Relaxed structures from a DFT study of Zn on Sc's site in ScAl7N8 (Cm)

They can include metastable forms and reference structures, such as a clean host or a free molecule. Learned potentials proposed many of the starting structures, and made any amorphous part.

A periodic cell (Al28N32Sc3Zn, net moment 1 μB), relaxed in DD-RSH-CAM:
64
Lattice="-5.0116 6.3218 5.4805 5.0116 6.3218 -5.4805 -5.0257 6.3218 -5.484" pbc="T T T"
Al 0.015 11.06 -8.234
N -0.632 9.493 -7.418
Al -2.518 9.492 -7.332
Al -2.447 12.644 -7.307
N -0.533 12.644 -7.298
Al -2.517 15.796 -7.332
N -2.872 6.322 -5.479
Al 0.022 6.322 -5.456
N 1.952 6.322 -5.464
Al -4.996 9.459 -5.459
N -3.039 9.492 -5.469
Sc -0.012 9.484 -5.483
N 2.06 9.473 -5.48
N -2.964 12.644 -5.481
Al -4.996 15.829 -5.459
N -3.039 15.795 -5.469
N -0.619 7.809 -4.506
Al -2.497 7.941 -4.509
Al 2.577 7.902 -4.548
N -5.573 7.966 -4.513
N -5.604 10.965 -4.502
Al -2.466 11.086 -4.535
N -0.583 11.15 -4.485
Al -2.466 14.201 -4.535
N -5.604 14.322 -4.502
N -5.573 17.322 -4.513
Al -4.997 7.905 -2.754
N -3.085 4.724 -2.715
Al 0.022 4.763 -2.741
N 1.937 4.76 -2.737
N -3.085 7.92 -2.715
Al 0.022 7.88 -2.741
N 1.937 7.884 -2.737
Al -4.994 11.034 -2.74
N -3.081 11.056 -2.722
Al 0.024 11.094 -2.71
N -3.081 14.232 -2.722
Al -4.993 14.254 -2.74
N -0.625 6.322 -1.935
N -5.643 9.473 -1.937
Al -7.471 12.644 -1.888
N -0.603 12.644 -1.903
Al -2.438 3.154 -1.82
N -0.524 3.166 -1.827
Al -2.51 6.322 -1.841
Al -2.438 9.49 -1.82
N -0.524 9.478 -1.827
N -5.563 12.644 -1.826
Al -2.492 12.644 -1.825
Al -4.987 6.322 0.036
N -3.026 6.322 0.018
Sc -0.009 6.322 0.003
Sc -5.023 9.482 -0.002
N -2.952 9.492 0
Zn -0.131 12.644 -0.002
Al -2.46 4.716 0.94
Al -2.46 7.928 0.94
Al -2.435 11.063 0.932
N -5.594 7.815 0.995
Al -7.508 11.025 0.972
N -5.631 11.156 0.974
N -3.074 4.749 2.752
Al -4.988 7.872 2.771
N -3.074 7.894 2.752

A periodic cell (Al28N32Sc3Zn, charge -3), relaxed in DD-RSH-CAM:
64
Lattice="-5.0116 6.3218 5.4805 5.0116 6.3218 -5.4805 -5.0257 6.3218 -5.484" pbc="T T T"
Al 0.013 11.031 -8.25
N -0.612 9.442 -7.462
Al -2.487 9.473 -7.345
Al -2.425 12.652 -7.328
N -0.517 12.652 -7.326
Zn -4.995 6.331 -5.482
N 1.927 6.33 -5.455
Al -5.004 9.433 -5.465
N -3.023 9.486 -5.464
Sc -0.055 9.455 -5.518
N 2.003 9.466 -5.482
N -2.883 12.653 -5.531
N -3.023 15.819 -5.464
Al -5.004 15.872 -5.465
N -2.975 6.331 -5.434
Al -0.012 6.331 -5.376
Sc -4.984 12.652 -5.29
Al 2.569 7.904 -4.556
N -5.692 10.873 -4.576
N -5.692 14.431 -4.576
Al -2.492 7.876 -4.519
N -5.609 7.964 -4.514
Al -2.469 11.108 -4.518
N -0.572 11.149 -4.505
Al -2.469 14.197 -4.518
N -5.609 17.341 -4.514
N -0.603 7.835 -4.435
Al -4.932 11.305 -2.869
Al -4.932 14 -2.868
Al -4.999 7.952 -2.769
N -3.082 4.744 -2.704
Al 0.029 4.779 -2.688
N 1.947 4.76 -2.73
N -3.082 7.917 -2.703
Al 0.03 7.882 -2.688
N 1.947 7.901 -2.73
N -2.996 11.021 -2.69
Al 0.006 11.106 -2.715
N -2.996 14.284 -2.691
N -5.624 9.541 -1.981
N -0.61 6.33 -1.887
Al -7.498 9.51 -1.864
N -0.615 12.652 -1.911
Al -2.433 3.183 -1.804
N -0.513 3.166 -1.822
Al -2.487 6.33 -1.82
Al -2.433 9.478 -1.805
N -0.513 9.494 -1.822
Al -7.503 12.652 -1.759
Al -2.483 12.652 -1.827
N -5.638 12.653 -1.635
Al -5.009 6.33 0.015
N -3.061 6.331 0.023
Sc -5.066 9.527 -0.038
N -3.008 9.516 -0.002
Al -2.496 4.71 0.938
Al -2.496 7.951 0.938
Al -2.443 11.078 0.925
N -5.584 7.834 0.975
Al -7.503 11.107 0.962
N -5.615 11.147 1.045
N -3.097 4.769 2.763
Al -5.006 7.877 2.765
N -3.097 7.891 2.762

A periodic cell (Al28N32Sc3Zn, charge +3, net moment 2 μB), relaxed in DD-RSH-CAM:
64
Lattice="-5.0116 6.3218 5.4805 5.0116 6.3218 -5.4805 -5.0257 6.3218 -5.484" pbc="T T T"
N -0.808 12.004 -9.683
N -0.806 13.276 -9.685
Al 0.07 11.152 -8.036
N -0.617 9.548 -7.49
Al -2.49 9.488 -7.386
Al -2.469 12.646 -7.238
N -0.531 12.646 -7.108
Al -4.825 9.719 -5.676
Al -4.826 15.575 -5.675
N 2.084 9.414 -5.465
N -3.004 9.476 -5.497
Sc -0.021 9.497 -5.51
N -3.004 15.816 -5.497
N -3.023 12.646 -5.441
N -0.569 7.828 -4.52
Al 2.285 7.816 -4.539
Al -2.449 7.885 -4.542
N -5.59 10.876 -4.529
Al -2.447 11.101 -4.516
N -0.573 11.135 -4.483
Al -2.447 14.191 -4.516
N -5.59 14.416 -4.529
Al 0.006 4.792 -2.757
Al 0.006 7.857 -2.757
Al -4.956 11.01 -2.769
Al -4.956 14.282 -2.769
N -3.088 4.744 -2.732
N 1.914 4.778 -2.705
N -3.088 7.904 -2.732
N 1.914 7.87 -2.705
N -3.07 11.043 -2.732
Al 0.037 11.086 -2.741
N -3.07 14.249 -2.732
Al -4.941 7.817 -2.555
N -5.628 9.422 -2.011
N -0.648 12.646 -1.957
N -0.527 3.171 -1.856
N -0.618 6.324 -1.908
Al -7.501 9.482 -1.906
N -0.527 9.477 -1.856
Al -7.414 12.646 -1.896
N -5.536 12.646 -1.93
Al -2.44 3.139 -1.828
Al -2.487 6.324 -1.824
Al -2.44 9.509 -1.828
Al -2.526 12.646 -1.843
Al -5.099 12.646 -0.057
N -2.967 6.324 0.044
Sc -0.067 6.324 0.049
Sc -5.033 9.474 -0.03
N -2.927 9.556 0.015
N -7.845 12.646 -0.028
N -3.193 12.646 -0.049
Al -4.935 6.324 0.14
Al -2.456 4.679 0.944
Al -2.457 7.969 0.944
Al -7.461 11.085 0.938
Al -2.723 11.154 0.942
N -5.584 7.836 0.997
N -5.582 11.143 0.961
N -3.063 4.748 2.741
Al -4.975 7.884 2.739
N -3.063 7.9 2.74
Zn -4.667 6.327 5.097
